Relaxed point defects in Cu3Sn (P63/mmc)

Each is one defect in a periodic cell, named by the atoms that it adds and removes. Nearby atoms may have rearranged, and its site needn't be the most stable one. Unless it was free, the lattice is the bulk crystal's, which may come from another functional.

Pd in place of one Cu atom (Cu35PdSn12), relaxed in r2SCAN:
48
Lattice="8.2677 4.7733 0 -8.2677 4.7733 0 2.7559 4.7733 8.5399" pbc="T T T"
Sn -0.004 3.178 1.068
Pd 2.756 3.167 1.067
Cu -2.753 3.29 1.067
Cu -7.019 5.503 1.071
Cu -4.004 5.503 1.064
Cu -1.443 5.519 1.065
Cu 1.465 5.545 1.068
Cu 4.047 5.545 1.067
Cu 6.955 5.519 1.07
Sn -2.752 7.951 1.067
Sn 2.756 7.979 1.067
Cu -0.003 8.063 1.068
Cu -1.459 4.031 3.197
Cu 1.448 4.048 3.238
Cu 4.063 4.048 3.238
Sn -5.51 6.336 3.229
Cu -2.747 6.264 3.202
Cu 2.755 6.26 3.199
Cu 8.26 6.258 3.208
Sn 0.002 6.374 3.2
Sn 5.508 6.371 3.202
Cu -1.299 8.802 3.203
Cu 1.275 8.804 3.205
Cu 4.239 8.807 3.2
Cu -1.461 5.524 5.331
Cu 1.461 5.524 5.344
Cu 4.03 5.518 5.341
Sn -2.756 7.956 5.345
Sn 2.756 7.956 5.33
Sn 8.268 7.954 5.337
Cu -5.517 8.06 5.346
Cu 0 8.055 5.337
Cu 5.517 8.06 5.329
Cu -1.283 10.288 5.335
Cu 1.283 10.288 5.34
Cu 4.238 10.292 5.334
Sn 5.51 6.336 7.446
Cu 4.205 8.822 7.437
Cu 6.82 8.822 7.437
Cu 2.747 6.264 7.472
Sn -0.002 6.374 7.475
Cu -4.239 8.807 7.475
Cu -1.275 8.804 7.469
Cu 1.299 8.802 7.471
Cu 9.726 8.805 7.478
Cu 0.008 11.031 7.467
Cu 5.513 11.033 7.475
Sn 2.76 11.145 7.472

One Cu vacancy (Cu35Sn12), relaxed in r2SCAN:
47
Lattice="8.2677 4.7733 0 -8.2677 4.7733 0 2.7559 4.7733 8.5399" pbc="T T T"
Sn 0.091 3.205 1.065
Cu -2.694 3.268 1.067
Cu -7.014 5.447 1.069
Cu -4.01 5.447 1.066
Cu -1.459 5.548 1.068
Cu 1.493 5.48 1.07
Cu 4.019 5.48 1.065
Cu 6.97 5.548 1.067
Sn 2.756 7.916 1.067
Sn -2.847 7.979 1.07
Cu -0.062 8.042 1.068
Sn -5.514 6.414 3.102
Cu -1.483 4.043 3.199
Cu 1.466 4.033 3.209
Cu 4.044 4.036 3.213
Cu 2.76 6.234 3.205
Cu -2.782 6.274 3.184
Cu 8.289 6.275 3.188
Sn 0.001 6.366 3.206
Sn 5.513 6.365 3.202
Cu -1.27 8.823 3.197
Cu 1.304 8.794 3.201
Cu 4.209 8.793 3.207
Cu -1.496 5.508 5.323
Cu -5.501 8.047 5.314
Sn -2.746 7.954 5.338
Sn 2.746 7.954 5.337
Sn 8.268 7.953 5.337
Cu 0 8.077 5.337
Cu 1.304 10.302 5.324
Cu 4.18 10.306 5.309
Cu 1.496 5.508 5.352
Cu 4.087 5.532 5.365
Cu 5.501 8.047 5.361
Cu -1.304 10.302 5.351
Cu 2.782 6.274 7.491
Sn -0.001 6.366 7.469
Cu -4.209 8.793 7.468
Cu -1.304 8.794 7.474
Cu 1.27 8.823 7.478
Cu 4.224 8.809 7.461
Cu 6.802 8.806 7.466
Cu 9.751 8.816 7.475
Cu -0.021 11.049 7.486
Cu 5.507 11.008 7.47
Sn 2.755 11.139 7.473
Sn 5.514 6.414 7.573

One Sn vacancy (Cu36Sn11), relaxed in r2SCAN:
47
Lattice="8.2677 4.7733 0 -8.2677 4.7733 0 2.7559 4.7733 8.5399" pbc="T T T"
Cu -2.645 3.234 1.077
Cu 2.645 3.234 1.058
Cu -3.918 5.444 1.067
Cu -1.367 5.447 1.058
Cu 1.367 5.447 1.077
Cu 3.918 5.444 1.067
Cu -6.99 5.639 1.077
Cu 6.99 5.639 1.058
Sn -2.756 7.956 1.069
Sn 2.756 7.956 1.066
Cu 0 8.205 1.067
Cu -1.43 4.013 3.167
Cu 1.435 4.005 3.167
Cu 4.027 4.027 3.188
Cu -2.746 6.247 3.188
Cu 2.752 6.259 3.202
Cu 8.263 6.302 3.167
Sn -5.52 6.376 3.179
Sn -0.006 6.352 3.179
Sn 5.525 6.366 3.179
Cu -1.282 8.819 3.188
Cu 1.288 8.808 3.202
Cu 4.228 8.801 3.202
Cu -1.464 5.528 5.347
Cu 1.479 5.511 5.337
Cu 4.055 5.515 5.328
Sn -2.756 7.956 5.337
Sn 8.268 7.956 5.317
Cu -5.504 8.051 5.347
Cu -0.008 8.051 5.328
Cu 5.512 8.072 5.337
Cu -1.299 10.288 5.347
Cu 1.277 10.284 5.337
Cu 4.22 10.301 5.328
Sn 2.756 7.956 5.358
Cu 2.76 6.302 7.508
Sn 0.008 6.376 7.496
Sn 5.498 6.366 7.496
Cu -4.23 8.819 7.487
Cu -1.271 8.801 7.487
Cu 1.321 8.779 7.508
Cu 4.186 8.786 7.508
Cu 6.796 8.801 7.473
Cu 9.735 8.808 7.473
Cu 0.004 11.032 7.473
Cu 5.502 11.021 7.487
Sn 2.762 11.125 7.496
